Relaxed surfaces of YPO4 (P21/c)

Miller indices refer to the conventional cell with roughly a = 6.3 Å, b = 6.8 Å, c = 7.9 Å, beta = 126.1°. A slab's termination, or an adsorbate's site, needn't be the most stable one. Unless it was free, the lattice is the bulk crystal's, which may come from another functional.

A (011) slab (48 O, 12 P and 12 Y atoms), relaxed in r2SCAN+rVV10:
72
Lattice="6.2713 0 0 1.6038 9.277 0 0 0 30.0401" pbc="T T F"
O 4.138 2.054 7.645
O 6.208 3.491 8.428
P 5.185 2.369 8.711
Y 2.147 2.263 8.813
O 6.137 1.178 9.083
O 4.212 5.764 9.208
O 2.394 0.073 9.449
O 2.061 4.425 9.43
O 4.282 2.801 9.9
O 5.99 7.761 9.925
Y 6.232 5.389 10.035
P 3.007 5.473 10.067
O 1.995 6.646 10.21
P 4.936 8.729 10.508
Y 1.731 8.85 10.709
O 1.985 2.168 11.011
O 4.235 0.477 11.227
O 3.468 5.026 11.48
O 3.942 8.074 11.497
O 6.239 3.604 11.614
P 0.995 2.582 12.107
Y 4.054 2.676 12.122
O 5.991 6.169 12.206
O 6.458 1.315 12.483
O 1.452 7.928 12.873
O 1.945 3.081 13.191
Y 3.799 6.614 13.278
P 6.865 6.721 13.331
O 3.966 1.097 13.903
O 1.619 5.723 13.89
O 4.179 4.372 13.967
O 3.59 8.768 14.195
O 5.846 7.192 14.379
Y 6.137 0.472 14.695
O 5.974 2.803 14.667
P 2.906 0.52 14.854
P 4.969 3.843 15.186
Y 1.738 3.891 15.346
O 1.901 1.56 15.373
O 3.633 6.449 15.661
O 5.889 4.872 15.845
O 3.909 3.266 16.137
O 1.588 7.917 16.15
O 5.3 9.268 16.073
P 2.613 6.919 16.709
O 5.931 1.283 16.849
Y 5.68 7.027 16.762
O 1.756 5.713 17.167
O 1.417 3.049 17.557
O 3.488 7.471 17.834
Y 3.821 1.687 17.918
P 0.609 1.782 17.933
O 1.636 0.759 18.426
O 5.537 5.566 18.543
O 6.011 8.615 18.56
O 3.64 3.887 18.813
O 5.89 2.195 19.029
Y 1.476 4.79 19.331
P 4.543 4.911 19.532
O 1.213 6.994 19.83
P 6.472 8.167 19.974
Y 3.247 8.251 20.005
O 3.593 1.563 20.14
O 3.488 5.879 20.115
O 5.481 4.29 20.591
O 7.418 9.215 20.61
O 5.267 7.876 20.832
O 1.738 3.185 20.957
Y 5.728 2.1 21.227
P 2.69 1.994 21.33
O 1.667 0.873 21.612
O 3.737 2.31 22.395

A (010) slab (32 O, 8 P and 8 Y atoms), relaxed in r2SCAN+rVV10:
48
Lattice="6.2713 0 0 1.6038 6.3622 0 0 0 28.785" pbc="T T F"
O 4.498 1.694 7.811
O 2.189 2.899 8.088
P 3.221 1.89 8.626
O 2.355 0.605 8.787
Y 6.52 1.81 8.755
O 1.668 5.823 8.975
O 6.049 4.036 9.253
P 6.938 5.122 9.911
O 3.677 2.465 10.01
Y 3.796 4.944 9.988
O 5.894 6.103 10.454
O 6.341 1.723 11.017
O 1.582 4.575 11.034
O 2.015 0.183 11.591
Y 4.128 1.403 12.036
P 1.069 1.273 12.103
O 4.209 3.944 12.055
O 2.028 2.371 12.548
O 5.871 5.649 13.081
O 0.2 0.698 13.243
P 4.963 4.443 13.307
Y 1.719 4.558 13.363
O 5.977 3.337 13.667
O 4.002 1.664 14.427
O 3.873 4.699 14.358
O 1.898 3.026 15.118
Y 6.156 1.804 15.422
P 2.912 1.919 15.479
O 7.675 5.664 15.542
O 2.004 0.713 15.704
O 5.847 3.991 16.237
O 3.666 2.418 16.73
Y 3.747 4.96 16.749
P 6.806 5.089 16.682
O 5.86 6.179 17.194
O 6.293 1.788 17.751
O 1.534 4.639 17.768
O 1.981 0.259 18.331
Y 4.079 1.418 18.797
O 4.198 3.897 18.775
P 0.937 1.24 18.874
O 1.826 2.327 19.532
O 6.207 0.539 19.81
Y 1.355 4.552 20.03
O 5.52 5.757 19.998
P 4.654 4.472 20.159
O 5.686 3.463 20.697
O 3.377 4.668 20.974

A (001) slab (32 O, 8 P and 8 Y atoms), relaxed in r2SCAN+rVV10:
48
Lattice="6.2713 0 0 0 6.7516 0 0 0 27.6859" pbc="T T F"
O 4.602 0.956 7.671
O 4.28 4.665 8.196
O 2.469 2.348 8.321
P 3.439 1.183 8.641
O 2.412 0.005 8.795
Y 0.2 1.147 8.968
O 0.088 3.396 9.012
Y 2.306 4.47 9.316
P 5.306 4.499 9.283
O 6.225 5.722 9.568
O 4.238 1.433 9.964
O 4.49 4.244 10.584
O 2.098 2.83 10.933
O 0.278 1.145 11.354
O 1.991 5.45 11.386
P 1.097 2.318 11.974
Y 4.139 2.368 12.044
O 3.984 6.745 12.326
O 0.051 3.366 12.368
Y 6.108 5.709 12.448
P 2.904 5.684 12.598
O 2.02 1.882 13.108
O 3.669 4.441 13.099
O 1.885 6.047 13.693
O 5.99 0.704 13.993
O 4.206 2.311 14.587
O 5.855 4.87 14.578
P 4.971 1.068 15.088
Y 1.767 1.042 15.238
O 1.553 3.385 15.318
O 3.891 0.007 15.36
Y 3.736 4.384 15.642
P 0.507 4.433 15.712
O 5.884 1.301 16.3
O 1.326 5.606 16.332
O 5.777 3.922 16.753
O 3.385 2.508 17.102
O 3.637 5.318 17.722
O 1.65 1.03 18.118
P 2.569 2.252 18.403
Y 5.569 2.282 18.37
O 1.516 3.356 18.674
Y 1.404 5.605 18.718
O 5.463 6.746 18.891
P 4.436 5.568 19.045
O 5.406 4.404 19.365
O 3.595 2.086 19.49
O 3.273 5.796 20.015

A (031) slab (80 O, 20 P and 20 Y atoms), relaxed in r2SCAN+rVV10:
120
Lattice="6.2713 0 0 -1.46 20.2456 0 0 0 27.6159" pbc="T T F"
O 1.83 1.428 7.901
O 0.723 18.757 7.876
O 5.77 2.558 8.153
O 2.769 20.13 8.732
P 0.804 2.121 8.804
O 2.975 17.766 8.845
P 1.867 18.854 8.878
Y 3.751 2.095 8.957
O 1.143 15.658 9.093
Y -1.177 19.086 9.126
O 3.1 13.311 9.344
O 1.648 3.269 9.422
O 1.063 11.626 9.357
O -1.026 16.914 9.698
O 0.419 1.058 9.906
O -1.009 14.56 9.898
O 3.965 4.181 9.99
Y 3.172 15.693 9.978
P -0.037 15.765 10.021
P 2.111 12.427 10.136
O 3.453 7.024 10.204
O 1.081 18.859 10.231
O 1.23 8.399 10.313
Y 5.344 12.374 10.293
O -0.387 5.732 10.856
P 2.466 7.862 11.03
O 3.106 11.594 11.013
O 1.17 13.329 10.991
O 3.952 1.384 11.144
P 4.966 4.501 11.107
Y 1.864 4.672 11.244
Y 5.48 7.906 11.176
O 6.002 3.395 11.269
O 4.643 19.178 11.374
O 0.45 15.954 11.48
O 3.42 8.932 11.639
O 2.953 17.26 11.635
O -0.62 10.409 11.825
O 1.908 6.915 12.144
O 3.16 14.689 12.131
Y 6.156 1.334 12.188
O 1.994 2.627 12.181
O 1.961 0.248 12.327
P 2.931 1.422 12.297
O 4.061 4.661 12.349
P 3.816 18.297 12.348
O 5.17 13.111 12.354
Y 0.769 18.162 12.368
O 2.785 19.195 13.047
P 0.259 10.554 13.102
O 1.19 11.758 13.088
P 4.167 14.039 13.081
Y 0.972 14.142 13.071
O 1.221 9.367 13.242
Y 3.275 10.665 13.183
O 4.862 17.694 13.289
O 5.575 7.382 13.352
O 3.751 1.57 13.595
O 1.48 4.847 13.597
O 5.098 15.026 13.766
O 5.984 2.968 13.85
O 3.331 13.147 14.019
O 1.06 16.424 14.021
O 6.221 0.3 14.327
O -0.764 10.612 14.264
Y 1.536 7.329 14.433
O 3.591 8.627 14.374
Y 3.84 3.852 14.545
P 0.644 3.955 14.535
O 3.622 6.236 14.528
P 4.552 7.44 14.514
O 0.567 19.045 14.569
Y 2.582 20.078 15.248
O 5.913 4.884 15.262
O 0.751 13.333 15.267
P 1.88 16.572 15.319
O 2.85 17.746 15.289
P -0.465 19.943 15.268
O 2.817 15.367 15.435
Y 4.927 16.66 15.428
O 1.651 3.305 15.485
O 2.903 11.079 15.472
O 5.431 7.586 15.791
O 1.858 0.734 15.981
O 1.391 9.062 15.977
O 4.361 2.04 16.136
O -1.291 19.061 16.242
O 5.081 14.599 16.347
Y -0.668 10.088 16.44
Y 2.947 13.322 16.372
P -0.155 13.493 16.509
O 0.859 16.61 16.472
O 3.641 4.665 16.624
O 1.706 6.4 16.603
P 2.345 10.132 16.586
O 5.198 12.262 16.76
Y 5.739 5.62 17.323
O 3.581 9.595 17.303
O 1.358 10.97 17.412
O 2.27 19.38 17.385
P 2.7 5.567 17.48
P 4.848 2.229 17.595
Y 1.639 2.301 17.638
O 0.847 13.813 17.626
O 5.82 3.434 17.718
O 4.392 16.936 17.71
O 5.838 1.08 17.918
O 3.163 14.725 18.194
O 1.711 4.683 18.272
O 3.748 6.368 18.259
O 3.668 2.336 18.523
Y 4.529 19.154 18.49
Y 1.06 15.899 18.659
P 1.484 19.385 18.738
O 1.836 0.229 18.771
P 4.007 15.873 18.812
O 0.582 18.11 18.884
O -0.959 15.436 19.463
O 2.981 16.567 19.715
O 2.628 19.482 19.74

A (011) slab (80 O, 20 P and 20 Y atoms), relaxed in r2SCAN+rVV10 with the first 48 atoms held:
120
Lattice="6.2713 0 0 1.6038 9.277 0 0 0 39.3007" pbc="T T F"
P 4.968 3.837 15.192
Y 1.747 3.89 15.326
O 1.906 1.57 15.363
O 3.635 6.441 15.61
O 5.893 4.878 15.823
O 3.718 0.016 16.059
O 3.921 3.272 16.164
O 1.587 7.898 16.177
P 2.635 6.894 16.683
Y 5.684 7.024 16.743
O 5.92 1.265 16.911
O 1.823 5.654 17.12
O 1.385 3.072 17.55
O 3.559 7.462 17.76
Y 3.795 1.702 17.927
P 0.573 1.832 17.988
O 1.62 0.829 18.494
O 5.558 5.454 18.506
O 5.761 8.71 18.611
O 3.586 3.848 18.847
O 5.844 2.285 19.061
Y 1.461 4.837 19.344
O 1.301 7.156 19.307
P 4.511 4.89 19.478
P 6.572 8.2 19.823
O 3.51 5.934 19.994
Y 3.35 8.253 19.957
O 3.635 1.527 20.24
O 7.496 9.242 20.453
O 5.322 4.379 20.689
O 1.587 2.984 20.807
O 5.525 7.636 20.795
P 2.635 1.98 21.313
Y 5.684 2.111 21.374
O 1.252 5.628 21.541
O 1.823 0.741 21.75
O 2.988 7.435 22.181
O 3.559 2.548 22.39
Y 5.398 6.065 22.557
P 2.177 6.196 22.618
O 5.558 0.54 23.136
O 3.224 5.192 23.124
O 5.761 3.797 23.242
O 5.19 8.211 23.478
O 1.176 6.649 23.691
O 1.301 2.242 23.937
Y 3.065 9.2 23.974
P 6.114 9.253 24.108
O 4.125 2.054 7.635
O 6.196 3.49 8.424
P 5.172 2.367 8.702
Y 2.135 2.261 8.806
O 6.123 1.175 9.073
O 4.198 5.762 9.201
O 2.389 0.069 9.435
O 2.048 4.421 9.434
O 4.267 2.796 9.891
O 5.982 7.756 9.918
Y 6.218 5.386 10.035
P 2.996 5.47 10.065
O 1.985 6.643 10.214
P 4.929 8.727 10.497
Y 1.725 8.851 10.706
O 1.962 2.15 11.002
O 4.229 0.475 11.214
O 3.469 5.023 11.475
O 3.935 8.079 11.491
O 6.225 3.599 11.608
P 0.979 2.574 12.1
Y 4.043 2.668 12.113
O 5.982 6.173 12.207
O 6.441 1.315 12.491
O 1.453 7.931 12.867
O 1.934 3.081 13.175
Y 3.8 6.611 13.268
P 6.867 6.726 13.325
O 3.962 1.099 13.884
O 1.619 5.722 13.873
O 4.169 4.345 13.97
O 3.586 8.769 14.203
O 5.856 7.203 14.379
Y 6.128 0.475 14.724
O 5.973 2.788 14.692
P 2.908 0.528 14.844
P 6.571 3.285 24.457
O 3.505 1.025 24.608
Y 3.351 3.337 24.577
O 5.226 5.887 24.922
O 1.225 4.32 25.098
O 6.914 8.745 25.33
O 5.517 2.714 25.417
O 3.192 7.367 25.428
P 4.216 6.364 25.976
Y 7.283 6.478 26.032
O 1.273 0.732 26.126
O 3.359 5.159 26.434
O 3.038 2.498 26.81
O 5.101 6.917 27.094
Y 5.436 1.144 27.188
P 2.229 1.238 27.2
O 3.254 0.213 27.693
O 0.877 5.011 27.81
O 7.614 8.067 27.826
O 5.249 3.337 28.087
O 1.245 1.663 28.298
Y 3.086 4.238 28.595
P 6.154 4.362 28.804
O 2.826 6.447 29.086
P 1.815 7.62 29.236
Y 4.865 7.704 29.266
O 5.212 1.016 29.409
O 5.101 5.334 29.382
O 0.819 3.744 29.865
O 2.763 8.669 29.866
O 6.885 7.328 30.1
O 3.355 2.637 30.228
Y 1.073 1.552 30.495
P 4.307 1.446 30.599
O 3.283 0.323 30.877
O 5.353 1.758 31.666
